Relaxed surfaces of Ga2Ge2S7 (Cmc21)

Miller indices refer to the conventional cell with roughly a = 25.5 Å, b = 6.3 Å, c = 6.0 Å. A slab's termination, or an adsorbate's site, needn't be the most stable one. Unless it was free, the lattice is the bulk crystal's, which may come from another functional.

A (110) slab (8 Ga, 8 Ge and 28 S atoms), relaxed in r2SCAN:
44
Lattice="6.0285 0 0 0 12.9853 0 0 0 26.4123" pbc="T T F"
S 3.757 2.826 6.993
S 0.759 5.302 7.574
S 3.732 12.343 7.735
Ga 2.701 4.462 8.033
S 0.81 1.487 8.386
Ge 3.051 1.331 8.497
S 3.721 8.98 8.628
S 0.789 10.908 9.313
Ge 3.032 10.956 9.357
Ga 0.065 5.347 9.707
S 3.765 5.463 9.782
Ga 3.006 7.599 10.228
Ge 0.029 1.907 10.428
S 0.708 7.477 10.405
S 3.806 1.93 10.494
S 0.759 3.84 11.212
Ge 0.023 11.497 11.311
S 3.805 11.436 11.378
S 0.741 0.507 12.007
S 3.722 8.072 12.393
Ga 0.015 8.2 12.479
S 0.748 10.238 12.981
S 3.762 4.462 13.431
Ga 3.029 6.5 13.934
S 0.708 6.628 14.019
S 3.755 1.207 14.406
S 0.791 3.264 15.035
Ge 3.037 3.203 15.101
S 3.773 10.86 15.2
S 0.792 12.77 15.919
S 3.722 7.223 16.007
Ge 3.044 12.793 15.984
Ga 6.021 7.101 16.185
S 0.75 9.237 16.63
Ga 3.08 9.353 16.705
Ge 0.018 3.744 17.055
S 3.803 3.792 17.099
S 0.706 5.72 17.784
Ge 0.037 0.384 17.915
S 3.824 0.228 18.026
Ga 5.716 10.238 18.379
S 0.717 2.358 18.677
S 3.774 9.398 18.839
S 0.742 11.874 19.42

A (010) slab (16 Ga, 16 Ge and 56 S atoms), relaxed in r2SCAN:
88
Lattice="6.0285 0 0 0 25.0985 0 0 0 28.3538" pbc="T T F"
S 3.761 0 6.833
S 3.763 3.547 7.007
S 3.763 21.552 7.007
S 0.824 1.845 8.005
S 0.824 23.253 8.005
Ge 3.066 1.719 8.078
Ge 3.066 23.38 8.078
S 0.762 5.763 8.206
S 0.762 19.336 8.206
Ga 2.716 4.863 8.443
Ga 2.716 20.236 8.443
Ge 0.048 1.757 10.092
Ge 0.048 23.342 10.092
S 3.823 1.774 10.159
S 3.713 9.072 10.196
S 3.699 12.549 10.203
S 3.713 16.026 10.196
S 3.823 23.324 10.159
Ga 0.072 5.272 10.285
Ga 0.072 19.826 10.285
S 3.772 5.372 10.388
S 3.772 19.726 10.388
S 0.767 0 11.26
S 0.776 3.423 11.34
S 0.776 21.676 11.34
Ga 3.007 7.323 11.378
S 0.765 10.717 11.35
Ge 3.008 10.796 11.408
Ge 3.008 14.302 11.408
S 0.765 14.381 11.35
Ga 3.007 17.775 11.378
S 0.708 7.143 11.513
S 0.708 17.955 11.513
Ge 6.025 10.793 13.428
Ge 6.025 14.305 13.428
S 3.78 10.723 13.485
S 3.78 14.376 13.485
S 3.744 3.406 13.636
S 3.719 7.183 13.59
S 3.719 17.915 13.59
S 3.744 21.693 13.636
S 3.718 0 13.744
Ga 0.012 7.299 13.706
Ga 0.012 17.8 13.706
Ga 3.026 5.251 14.648
S 0.704 12.549 14.61
Ga 3.026 19.848 14.648
S 0.73 9.144 14.717
S 0.73 15.955 14.717
S 0.705 5.366 14.764
S 0.705 19.733 14.764
S 0.766 1.826 14.868
Ge 3.011 1.756 14.926
S 0.766 23.272 14.868
Ge 3.011 23.343 14.926
S 3.723 5.406 16.841
S 3.723 19.692 16.841
Ge 6.022 1.753 16.946
Ge 6.022 23.346 16.946
S 3.779 1.832 17.004
Ga 6.022 5.226 16.976
S 3.79 9.127 17.014
S 3.79 15.972 17.014
Ga 6.022 19.872 16.976
S 3.779 23.266 17.004
S 3.781 12.549 17.094
S 0.758 7.177 17.966
S 0.758 17.922 17.966
Ga 3.087 7.277 18.069
Ga 3.087 17.821 18.069
S 0.684 0 18.151
S 0.699 3.477 18.158
S 0.809 10.775 18.195
S 0.809 14.324 18.195
S 0.699 21.622 18.158
Ge 3.062 10.793 18.262
Ge 3.062 14.306 18.262
Ga 5.73 7.686 19.911
Ga 5.73 17.412 19.911
S 3.776 6.786 20.148
S 3.776 18.312 20.148
S 3.838 10.704 20.349
Ge 0.052 10.83 20.275
Ge 0.052 14.268 20.275
S 3.838 14.394 20.349
S 0.749 9.003 21.347
S 0.749 16.096 21.347
S 0.747 12.549 21.521
